Relaxed surfaces of MgZr2Ga2 (P4/mbm)

Miller indices refer to the conventional cell with roughly a = 7.1 Å, c = 3.9 Å. A slab's termination, or an adsorbate's site, needn't be the most stable one. Unless it was free, the lattice is the bulk crystal's, which may come from another functional.

A (001) slab (8 Ga, 4 Mg and 8 Zr atoms), relaxed in r2SCAN with the first 10 atoms held:
20
Lattice="7.0913 0 0 0 7.0913 0 0 0 20.7562" pbc="T T F"
Zr 2.323 1.223 6.357
Zr 5.869 2.323 6.357
Zr 1.223 4.768 6.357
Zr 4.768 5.869 6.357
Mg 0 0 8.169
Ga 4.419 0.874 8.169
Ga 0.874 2.672 8.169
Mg 3.546 3.546 8.169
Ga 6.218 4.419 8.169
Ga 2.672 6.218 8.169
Zr 2.276 1.27 10.105
Zr 5.822 2.276 10.105
Zr 1.27 4.815 10.105
Zr 4.815 5.822 10.105
Mg 0 0 11.752
Ga 4.418 0.872 11.843
Ga 0.872 2.673 11.843
Mg 3.546 3.546 11.752
Ga 6.219 4.418 11.843
Ga 2.673 6.219 11.843

A (001) slab with N added as an adsorbate (8 Ga, 4 Mg, 1 N and 8 Zr atoms), relaxed in r2SCAN with the first 10 atoms held:
21
Lattice="7.0913 0 0 0 7.0913 0 0 0 20.7562" pbc="T T F"
Ga 4.423 0.877 6.432
Ga 0.877 2.669 6.432
Ga 6.214 4.423 6.432
Ga 2.669 6.214 6.432
Mg 0 0 6.527
Mg 3.546 3.546 6.527
Zr 2.288 1.257 8.169
Zr 5.834 2.288 8.169
Zr 1.257 4.803 8.169
Zr 4.803 5.834 8.169
Ga 2.666 6.212 9.959
Mg 7.081 0.001 10.101
Ga 4.42 0.874 10.137
Mg 3.547 3.536 10.101
Ga 0.913 2.684 10.199
Ga 6.23 4.458 10.199
Zr 5.869 2.322 11.891
Zr 2.3 1.006 12.032
Zr 1.452 4.999 12.039
Zr 4.552 5.847 12.032
N 2.773 6.319 12.989

A (001) slab (8 Ga, 4 Mg and 8 Zr atoms), relaxed in r2SCAN with the first 10 atoms held:
20
Lattice="7.0913 0 0 0 7.0913 0 0 0 20.7562" pbc="T T F"
Ga 4.423 0.877 6.432
Ga 0.877 2.669 6.432
Ga 6.214 4.423 6.432
Ga 2.669 6.214 6.432
Mg 0 0 6.527
Mg 3.546 3.546 6.527
Zr 2.288 1.257 8.169
Zr 5.834 2.288 8.169
Zr 1.257 4.803 8.169
Zr 4.803 5.834 8.169
Mg 0.001 0.001 10.078
Ga 4.434 0.888 10.108
Ga 0.889 2.657 10.11
Mg 3.544 3.546 10.091
Ga 6.205 4.435 10.104
Ga 2.654 6.204 10.111
Zr 2.325 1.211 11.912
Zr 5.88 2.327 11.907
Zr 1.204 4.769 11.911
Zr 4.772 5.88 11.905
